Relaxed structures: Pca21 ZrO2(110) on Ia-3 Y2O3(110)

2 cells of ZrO2(110) on 1 of Y2O3(110), with [1-1-1] along [1-1-1]; the film is strained by +4.1% and +2.4% in the plane and −1.8% along its normal. The learned potential PET-MAD placed the film on the substrate, for up to three pairs of terminations. DFT then relaxed up to 6 Å on each side of the interface, with the rest of the substrate held and the rest of the film rigid, and the same atoms of each slab alone.

The strained slab of Pca21 ZrO2(110) alone (80 O and 40 Zr atoms), relaxed in r2SCAN+rVV10:
120
Lattice="9.167 0 0 -3.0557 8.6428 0 0 0 30.24" pbc="T T F"
O 2.256 3.343 6.895
O 6.39 3.941 6.902
O 5.312 7.664 6.895
O 0.279 8.262 6.902
O 0.766 0.955 7.145
O 3.822 5.277 7.145
Zr 7.761 0.909 7.357
O 5.676 1.307 7.413
Zr 4.553 3.359 7.378
Zr 1.649 5.231 7.357
O -0.436 5.628 7.413
Zr -1.559 7.68 7.378
O -0.683 2.67 8.206
O 2.373 6.991 8.206
Zr 4.383 0.08 8.591
Zr 1.475 2.173 8.616
Zr 7.439 4.401 8.591
Zr 4.531 6.495 8.616
O 3.625 2.223 8.905
O 6.681 6.544 8.905
O 7.584 0.023 9.093
O 1.473 4.345 9.093
O 5.249 4.308 9.095
O -0.862 8.63 9.095
O 5.386 0.986 10.408
O 0.547 1.833 10.442
O -0.726 5.307 10.408
O 3.603 6.154 10.442
O 7.048 3.023 10.632
O 0.937 7.344 10.632
Zr 4.731 3.024 10.739
Zr -1.38 7.346 10.739
Zr 7.692 1.027 10.887
Zr 1.581 5.348 10.887
O 2.802 3.487 11.28
O 5.858 7.809 11.28
O 2.523 0.448 11.792
O 5.579 4.769 11.792
Zr -1.484 4.235 12.248
Zr 1.572 8.557 12.248
Zr 1.467 2.119 12.368
Zr 4.523 6.44 12.368
O 0.671 4.305 12.468
O 3.727 8.626 12.468
O -0.7 2.039 12.641
O 4.76 2.082 12.617
O -1.351 6.404 12.617
O 2.356 6.36 12.641
O 2.461 3.057 14.013
O 6.785 3.89 14.039
O 5.517 7.378 14.013
O 0.674 8.212 14.039
O 1.084 0.782 14.188
O 4.139 5.104 14.188
Zr 7.913 0.801 14.291
Zr 1.802 5.122 14.291
Zr 4.779 3.044 14.41
Zr -1.333 7.366 14.41
O 5.988 1.237 14.862
O -0.123 5.558 14.862
O -0.41 2.522 15.378
O 2.646 6.843 15.378
Zr 1.695 1.988 15.833
Zr 4.75 6.309 15.833
Zr -1.466 4.192 15.953
Zr 1.59 8.514 15.953
O 3.85 2.057 16.054
O 6.906 6.378 16.054
O 5.534 4.113 16.226
O 1.827 4.156 16.202
O -0.577 8.434 16.226
O 4.883 8.478 16.202
O 5.64 0.81 17.599
O 0.797 1.643 17.625
O -0.472 5.131 17.599
O 3.852 5.964 17.625
O 7.318 2.856 17.774
O 1.206 7.177 17.774
Zr 4.981 2.875 17.876
Zr -1.131 7.196 17.876
Zr 7.957 0.797 17.995
Zr 1.846 5.118 17.995
O 3.055 3.311 18.448
O 6.111 7.632 18.448
O 2.775 0.266 18.957
O 5.831 4.587 18.957
Zr -1.175 4.057 19.352
Zr 1.88 8.378 19.352
Zr 1.69 1.928 19.496
Zr 4.745 6.249 19.496
O 0.922 4.112 19.611
O 3.978 8.433 19.611
O -0.448 1.868 19.835
O 5.02 1.907 19.804
O -1.092 6.229 19.804
O 2.608 6.189 19.835
O 7.069 3.617 21.145
O 0.958 7.938 21.145
O 2.724 2.833 21.15
O 5.78 7.154 21.15
O 1.304 0.607 21.332
O 4.36 4.928 21.332
Zr 5.026 2.892 21.625
Zr -1.085 7.213 21.625
Zr 8.202 0.612 21.657
Zr 2.091 4.933 21.657
O 6.228 1.022 22.034
O 0.116 5.344 22.034
O -0.232 2.251 22.841
O 2.823 6.572 22.841
Zr 2.062 1.864 22.862
Zr -1.323 4.078 22.879
Zr 5.118 6.185 22.862
Zr 1.732 8.399 22.879
O 4.119 1.81 23.097
O -1.993 6.132 23.097
O 2.02 3.793 23.353
O 5.866 4.023 23.358
O 5.076 8.115 23.353
O -0.245 8.345 23.358

The interface (140 O, 40 Y and 40 Zr atoms), relaxed in r2SCAN+rVV10:
220
Lattice="9.167 0 0 -3.0557 8.6428 0 0 0 50.4" pbc="T T F"
O 0.858 4.26 7.324
O 3.828 2.338 7.388
Y 4.315 0.217 7.514
O 6.652 5.924 7.543
O 2.449 6.985 7.585
Y 1.542 2.227 7.693
Y 4.61 6.529 7.72
O 2.268 0.02 7.932
O -0.659 1.963 7.895
Y -1.24 4.171 7.867
Y 1.724 5.346 9.034
O 5.252 0.819 9.333
O 4.039 5.229 9.311
Y -1.715 7.266 9.344
O 5.252 7.834 9.269
Y 4.409 2.998 9.424
O 2.087 3.108 9.61
O 6.603 3.384 9.566
O -0.465 5.402 9.567
Y 7.477 1.26 9.671
O -0.732 8.544 10.981
O 2.057 6.441 11.055
Y 4.379 6.633 11.101
O -0.462 2.312 11.247
Y 4.58 0.002 11.334
Y -1.515 4.332 11.319
O 6.586 6.342 11.382
O 6.852 0.077 11.643
Y 1.736 2.026 11.55
O 4.054 2.213 11.551
Y -1.329 7.422 12.941
O 6.584 3.242 13.02
O 4.05 5.587 13.028
O -0.473 5.26 13.101
Y 7.838 1.361 13.184
Y 1.726 5.683 13.184
O 0.862 0.806 13.348
O 2.061 3.468 13.266
O 0.861 7.841 13.339
Y 4.385 3.381 13.427
O 3.917 8.638 14.736
Y 7.441 4.462 14.812
O -2.329 6.713 14.817
O 3.783 1.839 14.974
Y 1.528 2.161 15.055
O -0.727 2.482 15.136
Y 4.583 6.482 15.055
O 2.329 6.251 15.293
Y 1.726 8.502 15.298
O 5.25 4.326 15.374
Y 7.838 0.94 16.683
O 0.994 0.853 16.844
O 2.194 3.515 16.762
O -0.862 5.123 16.771
Y 4.385 2.96 16.926
Y -1.726 7.282 16.926
O 0.473 7.704 17.009
O 5.638 1.08 17.09
O 5.117 7.377 17.081
Y 1.329 5.542 17.169
O 5.385 4.231 18.478
O 8.173 2.119 18.559
Y 1.329 2.301 18.554
O 2.583 6.624 18.716
Y 4.583 0 18.797
Y -1.528 4.321 18.797
O 3.529 2.018 18.879
Y 4.782 6.342 19.041
O -2.061 6.524 19.035
O 0.727 4.412 19.117
Y 4.785 3.092 20.435
O 1.004 1.239 20.486
O 0.471 7.592 20.528
O 5.634 0.928 20.61
Y 7.834 1.338 20.644
Y 1.715 5.7 20.688
O 5.109 7.773 20.746
O 6.976 3.509 20.804
O 3.895 5.113 20.821
Y -1.726 7.694 20.918
Y 4.391 0.153 22.347
O 3.826 2.408 22.334
O 0.856 4.353 22.271
Y 1.555 2.176 22.484
O 6.835 6.164 22.455
Y 4.539 6.466 22.521
O 2.308 6.825 22.603
O 8.458 1.877 22.722
Y -1.327 4.172 22.741
O 2.204 0.015 22.901
O 5.207 7.744 24.223
O 6.579 3.359 24.334
Y 1.629 5.286 24.292
O 3.955 5.26 24.369
Y -1.768 7.296 24.417
O 5.172 0.86 24.47
O 2.038 2.956 24.474
Y 4.377 3.042 24.523
Y 7.472 1.2 24.598
O -0.665 5.366 24.653
O 2.287 7.004 25.588
O -0.502 2.649 25.79
Zr 4.395 6.519 26.015
Zr 7.37 4.283 26.157
O -0.665 8.288 26.18
O 6.517 6.416 26.326
Zr 1.367 8.634 26.279
O 3.627 2.066 26.416
Zr 1.574 2.571 26.461
O 5.277 4.14 26.455
O 1.503 4.543 26.459
O 4.341 8.602 26.501
O -0.761 5.279 27.785
O 5.375 0.952 27.862
O 0.526 1.555 27.913
O 3.566 6.036 27.853
O 7.044 2.964 28.045
Zr -1.431 7.32 28.012
Zr 4.713 2.998 28.069
O 0.932 7.329 28.087
Zr 7.697 0.896 28.252
Zr 1.539 5.355 28.296
O 2.597 3.286 28.461
O 5.812 7.709 28.663
O 2.479 0.36 29.182
O 5.515 4.68 29.224
Zr 7.643 4.201 29.659
Zr 1.538 8.545 29.699
Zr 1.412 2.003 29.798
Zr 4.514 6.371 29.752
O 0.635 4.262 29.882
O 3.694 8.579 29.894
O 4.645 2.033 30.022
O -1.406 6.347 29.993
O 8.447 1.984 30.081
O 2.355 6.296 30.075
O 2.426 2.979 31.419
O 6.75 3.812 31.445
O 5.482 7.301 31.419
O 0.639 8.134 31.445
O 1.049 0.704 31.594
O 4.104 5.026 31.594
Zr 7.879 0.723 31.697
Zr 1.767 5.044 31.697
Zr 4.744 2.966 31.816
Zr -1.368 7.288 31.816
O 5.953 1.159 32.268
O -0.158 5.48 32.268
O -0.445 2.444 32.784
O 2.611 6.765 32.784
Zr 1.66 1.91 33.239
Zr 4.716 6.231 33.239
Zr 7.667 4.115 33.359
Zr 1.555 8.436 33.359
O 3.815 1.979 33.46
O 6.871 6.301 33.46
O 5.499 4.035 33.633
O 1.793 4.078 33.608
O -0.612 8.356 33.633
O 4.848 8.4 33.608
O 5.605 0.732 35.005
O 0.762 1.565 35.031
O -0.506 5.053 35.005
O 3.817 5.886 35.031
O 7.283 2.778 35.18
O 1.172 7.1 35.18
Zr 4.946 2.797 35.282
Zr -1.166 7.118 35.282
Zr 7.922 0.719 35.402
Zr 1.811 5.04 35.402
O 3.02 3.233 35.854
O 6.076 7.554 35.854
O 2.734 0.197 36.37
O 5.789 4.518 36.37
Zr -1.273 3.984 36.825
Zr 1.783 8.305 36.825
Zr 1.678 1.867 36.945
Zr 4.734 6.189 36.945
O 0.882 4.053 37.046
O 3.938 8.374 37.046
O -0.489 1.787 37.218
O 4.971 1.831 37.194
O 2.566 6.109 37.218
O -1.14 6.152 37.194
O 2.649 2.853 38.55
O 5.705 7.174 38.55
O 7.049 3.555 38.632
O 0.938 7.877 38.632
O 1.337 0.555 38.74
O 4.392 4.876 38.74
Zr 8.101 0.564 38.858
Zr 5.091 2.854 38.916
Zr 1.99 4.886 38.858
Zr -1.02 7.176 38.916
O 6.217 0.922 39.498
O 0.106 5.243 39.498
O -0.217 2.13 40.18
O 2.838 6.451 40.18
Zr 2.03 1.793 40.364
Zr 5.086 6.115 40.364
O 4.125 1.893 40.532
O -1.987 6.215 40.532
Zr -1.246 3.91 40.739
Zr 1.81 8.232 40.739
O 2.138 3.926 40.75
O 5.792 3.949 40.818
O 5.194 8.248 40.75
O -0.319 8.271 40.818
Zr 8.77 0.833 42.226
O 1.334 1.69 42.209
Zr 2.658 5.155 42.226
O 4.39 6.012 42.209
O 7.351 2.375 42.334
Zr 5.213 2.527 42.257
O 1.24 6.697 42.334
Zr -0.898 6.849 42.257
O 5.331 0.55 42.403
O -0.781 4.872 42.403
O 3.728 3.548 43.071
O -2.383 7.87 43.071

The strained slab of Pca21 ZrO2(110) alone (80 O and 40 Zr atoms), relaxed in r2SCAN+rVV10:
120
Lattice="9.167 0 0 -3.0557 8.6428 0 0 0 30.72" pbc="T T F"
O -0.385 3.203 6.616
O 2.67 7.525 6.616
O 5.417 3.735 7.3
O -0.695 8.056 7.3
O 3.414 1.917 7.354
Zr 1.482 2.723 7.441
Zr 7.326 4.272 7.419
O 6.469 6.238 7.354
Zr 4.538 7.044 7.441
Zr 1.214 8.593 7.419
O 7.83 0.319 7.48
O 1.719 4.64 7.48
O 5.413 0.964 8.864
O 0.499 1.837 8.933
O -0.698 5.285 8.864
O 3.554 6.159 8.933
Zr 4.667 2.966 8.951
Zr -1.445 7.288 8.951
O 7.094 3.033 9.148
O 0.982 7.355 9.148
Zr 7.69 1.022 9.315
Zr 1.578 5.343 9.315
O 2.644 3.342 9.508
O 5.7 7.663 9.508
O 2.425 0.361 10.181
O 5.48 4.683 10.181
Zr 1.458 2.02 10.821
Zr -1.491 4.258 10.765
Zr 4.513 6.341 10.821
Zr 1.565 8.579 10.765
O 0.643 4.275 10.946
O 3.699 8.597 10.946
O -0.681 1.956 11.134
O 4.631 2.023 11.053
O -1.481 6.344 11.053
O 2.375 6.278 11.134
O 2.423 2.974 12.461
O 6.746 3.808 12.487
O 5.478 7.296 12.461
O 0.635 8.129 12.487
O 1.045 0.7 12.636
O 4.101 5.021 12.636
Zr 7.875 0.718 12.739
Zr 1.763 5.04 12.739
Zr 4.74 2.962 12.858
Zr -1.372 7.283 12.858
O 5.949 1.154 13.31
O -0.162 5.476 13.31
O -0.449 2.439 13.826
O 2.607 6.761 13.826
Zr 1.656 1.905 14.281
Zr 4.712 6.227 14.281
Zr 7.663 4.11 14.401
Zr 1.551 8.431 14.401
O 3.811 1.974 14.502
O 6.867 6.296 14.502
O 5.495 4.03 14.675
O 1.789 4.074 14.65
O -0.616 8.352 14.675
O 4.844 8.395 14.65
O 5.601 0.727 16.047
O -0.511 5.048 16.047
O 0.758 1.56 16.073
O 3.813 5.882 16.073
O 7.279 2.773 16.222
O 1.168 7.095 16.222
Zr 4.942 2.792 16.324
Zr -1.17 7.114 16.324
Zr 7.918 0.714 16.444
Zr 1.807 5.036 16.444
O 3.016 3.228 16.896
O 6.072 7.55 16.896
O 2.73 0.192 17.412
O 5.785 4.513 17.412
Zr -1.277 3.979 17.867
Zr 1.779 8.301 17.867
Zr 1.674 1.862 17.987
Zr 4.73 6.184 17.987
O 0.878 4.048 18.088
O 3.934 8.37 18.088
O 4.967 1.826 18.236
O -1.144 6.148 18.236
O -0.493 1.783 18.26
O 2.562 6.104 18.26
O 2.645 2.848 19.592
O 5.701 7.169 19.592
O 7.045 3.551 19.674
O 0.934 7.872 19.674
O 1.333 0.55 19.782
O 4.388 4.871 19.782
Zr 8.097 0.56 19.9
Zr 1.986 4.881 19.9
Zr 5.087 2.85 19.959
Zr -1.024 7.171 19.959
O 6.213 0.917 20.54
O 0.102 5.238 20.54
O -0.221 2.125 21.222
O 2.834 6.447 21.222
Zr 2.026 1.789 21.406
Zr 5.082 6.11 21.406
O 4.121 1.889 21.575
O -1.991 6.21 21.575
Zr -1.25 3.906 21.781
O 2.134 3.922 21.792
Zr 1.806 8.227 21.781
O 5.19 8.243 21.792
O 5.788 3.945 21.86
O -0.323 8.266 21.86
Zr 8.766 0.829 23.268
O 1.33 1.686 23.251
Zr 5.209 2.522 23.299
Zr 2.654 5.15 23.268
O 4.386 6.007 23.251
Zr -0.902 6.844 23.299
O 5.327 0.546 23.445
O 7.347 2.371 23.377
O -0.785 4.867 23.445
O 1.236 6.692 23.377
O 3.724 3.544 24.113
O -2.387 7.865 24.113

The interface (140 O, 40 Y and 40 Zr atoms), relaxed in r2SCAN+rVV10:
220
Lattice="9.167 0 0 -3.0557 8.6428 0 0 0 50.4" pbc="T T F"
O 5.155 0.825 7.404
O 5.423 8.007 7.418
Y 1.737 5.123 7.451
O 3.927 5.138 7.491
O -0.431 5.522 7.614
Y 4.38 2.929 7.652
O 2.05 3.072 7.738
Y -1.753 7.263 7.666
Y 7.308 1.183 7.825
O 6.492 3.27 7.8
Y 4.395 6.605 9.03
O -0.757 8.548 9.03
O 2.039 6.404 9.161
O -0.489 2.272 9.315
Y -1.496 4.283 9.281
Y 1.501 8.625 9.347
O 6.604 6.33 9.436
Y 1.686 2.013 9.633
O 6.793 0.095 9.683
O 4.019 2.173 9.676
Y -1.328 7.403 11.046
O 6.594 3.25 11.094
O 4.067 5.609 11.073
O -0.473 5.261 11.178
Y 7.82 1.367 11.257
O 2.052 3.471 11.343
Y 1.728 5.679 11.277
O 0.85 0.788 11.432
O 0.835 7.836 11.419
Y 4.398 3.394 11.498
O 3.917 8.638 12.807
Y 7.441 4.462 12.883
O -2.329 6.713 12.888
O 3.783 1.839 13.045
Y 1.528 2.161 13.126
Y 4.583 6.482 13.126
O -0.727 2.482 13.207
O 5.25 4.326 13.445
O 2.329 6.251 13.364
Y 1.726 8.502 13.369
Y 7.838 0.94 14.754
O 2.194 3.515 14.834
O -0.862 5.123 14.842
O 0.994 0.853 14.915
Y 4.385 2.96 14.997
Y -1.726 7.282 14.997
O 0.473 7.704 15.08
O 5.638 1.08 15.161
Y 1.329 5.542 15.241
O 5.117 7.377 15.153
O 5.385 4.231 16.549
O 8.173 2.119 16.631
Y 1.329 2.301 16.625
O 2.583 6.624 16.787
Y 4.583 0 16.868
O 3.529 2.018 16.95
Y -1.528 4.321 16.868
Y 4.782 6.342 17.112
O -2.061 6.524 17.106
O 0.727 4.412 17.188
Y 4.782 3.101 18.497
O 0.994 1.265 18.584
O 0.473 7.563 18.576
O 5.638 0.939 18.657
Y 7.838 1.361 18.74
Y 1.726 5.683 18.74
O 5.117 7.789 18.822
O 6.973 3.52 18.895
O 3.917 5.128 18.904
Y -1.726 7.703 18.983
O 0.874 4.328 20.301
Y 4.374 0.144 20.381
O 3.772 2.41 20.38
O 6.871 6.152 20.525
Y 1.529 2.168 20.585
Y 4.604 6.467 20.636
O 2.335 6.814 20.711
O 8.45 1.939 20.812
Y -1.322 4.179 20.846
O 2.188 0.013 20.955
Y 1.749 5.266 22.25
O 5.179 0.818 22.34
O 5.335 7.788 22.317
O 4.034 5.174 22.396
Y 4.344 2.966 22.497
Y -1.681 7.251 22.499
Y 7.382 1.168 22.599
O 1.979 3.024 22.65
O 6.567 3.377 22.563
O -0.45 5.354 22.652
O -0.608 8.388 24.121
O -0.67 2.146 24.344
Y -1.473 4.269 24.342
O 2.03 6.327 24.27
Y 4.47 6.546 24.261
O 6.847 0.019 24.354
Y 1.614 1.858 24.52
O 6.706 6.306 24.52
Y 1.602 8.64 24.525
O 3.939 2.18 24.583
O 3.822 4.806 25.537
O 0.559 0.353 25.805
Zr 7.72 0.929 26.012
Zr -1.309 7.367 26.01
O -0.411 5.254 26.058
Zr 1.686 5.37 26.083
O 6.707 3.412 26.18
Zr 4.673 3.141 26.28
O 1.613 3.244 26.252
O 5.536 1.033 26.443
O 4.582 7.496 26.428
O 0.774 7.565 26.383
O -2.263 6.453 27.662
O 8.54 1.673 27.779
O 3.659 2.241 27.795
O 2.541 5.801 27.811
O 2.095 0.207 28.005
Zr 4.43 0.165 28.045
Zr 7.489 4.406 27.977
O 5.113 4.513 28.031
Zr 1.398 2.268 28.158
Zr 4.538 6.569 28.162
O 0.295 4.15 28.52
O 3.321 8.38 28.665
O 6.604 2.799 29.115
O 0.546 7.098 29.151
Zr 4.487 3.329 29.635
Zr -1.547 7.6 29.558
Zr 7.663 1.127 29.687
Zr 1.583 5.453 29.724
O 2.341 3.259 29.812
O 5.482 7.571 29.774
O -1.697 5.432 29.91
O 0.644 1.249 29.956
O 4.416 1.17 29.955
O 3.723 5.52 30.019
O 6.68 0.201 31.343
O 0.569 4.523 31.343
O 5.412 3.689 31.369
O -0.699 8.011 31.369
O 8.058 2.476 31.517
O 1.946 6.797 31.517
Zr 1.228 2.458 31.62
Zr 4.284 6.779 31.62
Zr 4.363 0.214 31.739
Zr 7.419 4.535 31.739
O 3.154 2.021 32.191
O 6.209 6.343 32.191
O 0.384 0.736 32.707
O 3.44 5.058 32.707
Zr 7.447 1.27 33.163
Zr 1.335 5.592 33.163
Zr 4.496 3.387 33.283
Zr -1.616 7.708 33.283
O 5.292 1.201 33.384
O -0.82 5.523 33.384
O 1.203 3.423 33.532
O 4.258 7.745 33.532
O 6.663 3.467 33.556
O 0.552 7.788 33.556
O 3.502 2.449 34.929
O 6.557 6.77 34.929
O 8.345 1.615 34.955
O 2.234 5.937 34.955
O 1.824 0.402 35.103
O 4.879 4.724 35.103
Zr 4.161 0.384 35.206
Zr 7.217 4.705 35.206
Zr 1.185 2.461 35.325
Zr 4.24 6.783 35.325
O -0.025 4.269 35.777
O 3.031 8.59 35.777
O 6.373 2.984 36.293
O 0.262 7.305 36.293
Zr 4.268 3.518 36.748
Zr -1.843 7.839 36.748
Zr 7.429 1.313 36.868
Zr 1.317 5.635 36.868
O 2.113 3.449 36.969
O 5.169 7.77 36.969
O 4.136 1.35 37.117
O 0.429 1.393 37.142
O -1.976 5.671 37.117
O 3.485 5.714 37.142
O 6.458 0.328 38.473
O 0.346 4.649 38.473
O 5.113 3.947 38.555
O -0.998 8.268 38.555
O 7.77 2.626 38.664
O 1.659 6.947 38.664
Zr 4.016 0.326 38.84
Zr 1.006 2.616 38.781
Zr 7.071 4.647 38.84
Zr 4.061 6.937 38.781
O 2.889 2.259 39.421
O 5.945 6.58 39.421
O 0.157 1.05 40.103
O 3.213 5.372 40.103
Zr 7.076 1.387 40.288
Zr 0.965 5.708 40.288
O 4.982 1.287 40.456
O -1.129 5.608 40.456
O 0.857 3.575 40.674
Zr 4.241 3.591 40.662
O 6.37 3.552 40.741
Zr -1.87 7.913 40.662
O 0.259 7.874 40.741
O 3.913 7.897 40.674
O 7.773 1.49 42.133
Zr 0.337 2.347 42.149
O 1.661 5.811 42.133
Zr 3.393 6.669 42.149
Zr 3.894 0.653 42.18
Zr 6.949 4.975 42.18
O 1.756 0.805 42.258
O 3.776 2.63 42.326
O 4.811 5.126 42.258
O -2.336 6.951 42.326
O -0.733 3.954 42.994
O 2.323 8.275 42.994
